Relaxed crystal structures

GdPd2PtB (P4mm), relaxed in r2SCAN:
{"group": "P4mm", "cell": {"a": 3.992, "c": 4.992}, "sites": [["Gd", "1a", 0, 0, 0], ["Pd", "2c", 0.5, 0, 0.4859], ["Pt", "1b", 0.5, 0.5, 0.8859], ["B", "1b", 0.5, 0.5, 0.2974]]}

GdPt2 (Fd-3m), relaxed in r2SCAN:
{"group": "Fd-3m", "origin": 2, "cell": {"a": 7.676}, "sites": [["Gd", "8b", 0.375, 0.375, 0.375], ["Pt", "16c", 0, 0, 0]]}

GdPdPt4 (F-43m), relaxed in r2SCAN:
{"group": "F-43m", "cell": {"a": 7.498}, "sites": [["Gd", "4a", 0, 0, 0], ["Pd", "4c", 0.25, 0.25, 0.25], ["Pt", "16e", 0.6246, 0.6246, 0.6246]]}
